Relaxed point defects in Pd2Te (Pnma)

Each is one defect in a periodic cell, named by the atoms that it adds and removes. Nearby atoms may have rearranged, and its site needn't be the most stable one. Unless it was free, the lattice is the bulk crystal's, which may come from another functional.

One interstitial Ne atom (NePd48Te24), relaxed in r2SCAN with the lattice free:
73
Lattice="-8.8123 -0.0133 -6.6649 17.6461 0.032 -0.0304 -0.0197 -11.7679 0.0036" pbc="T T T"
Pd 3.35 -3.006 -6.681
Pd 5.285 -0.845 -6.675
Pd 5.526 -8.85 -6.604
Pd 5.665 -4.767 -6.614
Pd -3.521 -0.982 -6.642
Pd 0.901 -6.963 -5.711
Pd 9.745 -7.003 -5.75
Pd 9.5 -11.022 -5.551
Pd 0.747 -2.666 -5.465
Pd 9.588 -2.622 -5.536
Pd 0.683 -11.132 -5.409
Te 7.934 -4.858 -5.26
Te -1.037 -8.87 -5.223
Te 7.759 -8.85 -5.21
Te -0.948 -4.917 -5.226
Te -5.629 -8.596 -5.019
Te -1.38 -1.117 -4.955
Te 7.428 -0.979 -4.982
Te -5.88 -0.944 -5.041
Te 3.271 -8.668 -4.909
Te 3.398 -4.873 -4.888
Te -5.379 -4.835 -4.87
Te 3.06 -0.919 -4.94
Ne -3.501 -10.693 -4.701
Pd -3.506 -2.963 -4.523
Pd 5.157 -2.739 -4.459
Pd 5.013 -10.79 -4.392
Pd -3.624 -6.836 -4.413
Pd 5.243 -6.848 -4.444
Pd -0.923 -6.891 -3.504
Pd 7.98 -6.835 -3.548
Pd 1.108 -8.976 -3.436
Pd 9.999 -9.001 -3.428
Pd 1.218 -4.908 -3.448
Pd 10.087 -4.775 -3.439
Pd 7.781 -3.082 -3.268
Pd -1.078 -10.804 -3.215
Pd 7.66 -10.651 -3.241
Pd -0.994 -3.145 -3.2
Pd 9.661 -0.927 -3.229
Pd 1.029 -1.059 -3.146
Pd 11.982 -11.215 -2.733
Pd 12.143 -2.165 -2.688
Pd 3.77 -8.621 -2.298
Pd 12.641 -8.527 -2.34
Pd 3.893 -4.87 -2.305
Pd 12.757 -4.908 -2.286
Pd 3.742 -0.927 -2.346
Te 5.892 -6.756 -1.855
Te 14.394 -10.692 -1.754
Te 14.674 -6.803 -1.785
Te 5.619 -2.831 -1.818
Te 5.496 -10.729 -1.734
Te 1.446 -6.942 -1.714
Te 10.327 -6.867 -1.73
Te 14.513 -2.81 -1.73
Te 1.018 -10.805 -1.484
Te 1.109 -3.062 -1.469
Te 9.704 -10.729 -1.382
Te 9.865 -2.94 -1.446
Pd -0.698 -8.589 -1.19
Pd 8.185 -8.434 -1.205
Pd -0.6 -5.283 -1.187
Pd 8.261 -5.226 -1.215
Pd -0.832 -1.054 -0.944
Pd 7.97 -1.014 -0.937
Pd 3.266 -10.579 -0.146
Pd 5.533 -8.657 -0.06
Pd 12.377 -6.726 -0.069
Pd 3.521 -6.631 -0.113
Pd 3.36 -3.011 -0.117
Pd 12.048 -10.569 -0.019
Pd 5.673 -4.792 -0.022
